Relaxed structures: R-3m SrSn2As2(0001) on Pm-3m NiAl(110)

4 cells of SrSn2As2(0001) on 5 of NiAl(110), with [1-210] along [1-10]; the film is strained by −2.5% and −4.5% in the plane and +4.0% along its normal. The learned potential PET-MAD placed the film on the substrate, for up to three pairs of terminations. DFT then relaxed up to 6 Å on each side of the interface, with the rest of the substrate held and the rest of the film rigid, and the same atoms of each slab alone.

The interface (30 Al, 16 As, 30 Ni, 16 Sn and 8 Sr atoms), relaxed in r2SCAN+rVV10:
100
Lattice="0 4.0408 0 -14.2862 0 0 0 0 43.2" pbc="T T F"
Al -12.858 0.004 7.25
Al -10.001 0.004 7.25
Al -7.144 0.004 7.25
Al -4.286 0.004 7.25
Al -1.429 0.004 7.25
Ni -11.429 2.023 7.388
Ni -8.572 2.023 7.388
Ni -5.715 2.023 7.388
Ni -2.857 2.023 7.388
Ni 0 2.023 7.388
Al -12.858 2.02 9.311
Al -10.001 2.02 9.311
Al -7.144 2.02 9.311
Al -4.287 2.02 9.311
Al -1.429 2.02 9.311
Ni -11.43 4.04 9.365
Ni -8.573 4.04 9.365
Ni -5.715 4.04 9.365
Ni -2.858 4.04 9.365
Ni -0.001 4.04 9.365
Al -12.858 0 11.342
Al -10.001 0 11.342
Al -7.144 0 11.342
Al -4.286 0 11.342
Al -1.429 0 11.342
Ni -11.429 2.02 11.334
Ni -8.572 2.02 11.334
Ni -5.714 2.02 11.334
Ni -2.857 2.02 11.334
Ni 0 2.02 11.334
Al -7.159 2.02 13.346
Al -4.286 2.021 13.331
Ni -11.43 0.012 13.37
Ni -5.724 0.01 13.353
Al -12.852 2.021 13.374
Al -10.009 2.02 13.374
Al -1.414 2.018 13.351
Ni -14.275 4.033 13.364
Ni -8.586 4.029 13.366
Ni -2.849 4.038 13.35
Ni -5.715 2.022 15.326
Ni -2.859 2.033 15.325
Al -4.282 4.034 15.341
Al -12.86 0.001 15.417
Al -10.002 0.001 15.413
Al -7.151 0 15.37
Al -1.427 0.004 15.385
Ni -8.567 1.996 15.383
Ni -0.008 1.996 15.383
Ni -11.433 2.051 15.407
Al -4.29 1.959 17.291
Al -7.1 2.058 17.343
Al -1.48 2.057 17.34
Ni -5.683 3.997 17.328
Ni -0.046 0.046 17.429
Ni -8.517 0.068 17.414
Al -12.887 2.016 17.389
Al -9.981 2.012 17.388
Ni -11.419 3.986 17.444
Ni -2.91 4.03 17.375
Sn -4.291 3.428 19.657
Sn -7.945 0.848 19.833
Sn -0.685 0.792 19.819
Sn -11.467 3.26 19.876
As -5.539 1.208 21.164
As -1.965 2.915 21.208
As -12.661 1.177 21.312
As -9.127 2.956 21.296
Sr -3.189 0.994 23.285
Sr -13.905 3.113 23.334
Sr -6.738 3.11 23.295
Sr -10.318 1.009 23.36
As -7.955 1.046 25.334
As -0.812 1.046 25.334
As -11.527 3.066 25.334
As -4.384 3.066 25.334
Sn -12.72 1.046 26.746
Sn -5.577 1.046 26.746
Sn -9.149 3.066 26.746
Sn -2.006 3.066 26.746
Sn -10.351 1.046 29.093
Sn -3.208 1.046 29.093
Sn -13.922 3.066 29.093
Sn -6.779 3.066 29.093
As -7.968 1.045 30.505
As -0.825 1.045 30.505
As -11.54 3.066 30.505
As -4.397 3.066 30.505
Sr -12.742 1.047 32.547
Sr -5.599 1.047 32.547
Sr -9.171 3.067 32.547
Sr -2.028 3.067 32.547
As -10.372 1.05 34.537
As -3.229 1.05 34.537
As -13.944 3.07 34.537
As -6.801 3.07 34.537
Sn -8.001 1.047 35.979
Sn -0.858 1.047 35.979
Sn -11.573 3.068 35.979
Sn -4.43 3.068 35.979

The strained slab of R-3m SrSn2As2(0001) alone (16 As, 16 Sn and 8 Sr atoms), relaxed in r2SCAN+rVV10:
40
Lattice="0 4.0408 0 -14.2862 0 0 0 0 30.24" pbc="T T F"
Sn -7.93 1.033 7.055
Sn -0.787 1.033 7.055
Sn -11.502 3.053 7.055
Sn -4.358 3.053 7.055
As -12.698 1.033 8.493
As -5.555 1.033 8.492
As -9.126 3.054 8.492
As -1.983 3.054 8.493
Sr -10.336 1.034 10.521
Sr -3.193 1.034 10.521
Sr -13.908 3.054 10.522
Sr -6.765 3.054 10.521
As -7.967 1.034 12.537
As -0.824 1.034 12.537
As -11.539 3.054 12.537
As -4.396 3.054 12.537
Sn -12.732 1.034 13.949
Sn -5.589 1.034 13.949
Sn -9.161 3.054 13.949
Sn -2.018 3.054 13.949
Sn -10.363 1.034 16.296
Sn -3.22 1.034 16.296
Sn -13.934 3.055 16.296
Sn -6.791 3.055 16.296
As -7.98 1.034 17.708
As -0.837 1.034 17.708
As -11.552 3.054 17.708
As -4.409 3.054 17.708
Sr -12.754 1.035 19.75
Sr -5.611 1.035 19.75
Sr -9.183 3.055 19.75
Sr -2.04 3.055 19.75
As -10.384 1.038 21.74
As -3.241 1.038 21.74
As -13.956 3.059 21.74
As -6.812 3.059 21.74
Sn -8.013 1.036 23.182
Sn -0.87 1.036 23.182
Sn -11.585 3.056 23.182
Sn -4.442 3.056 23.182
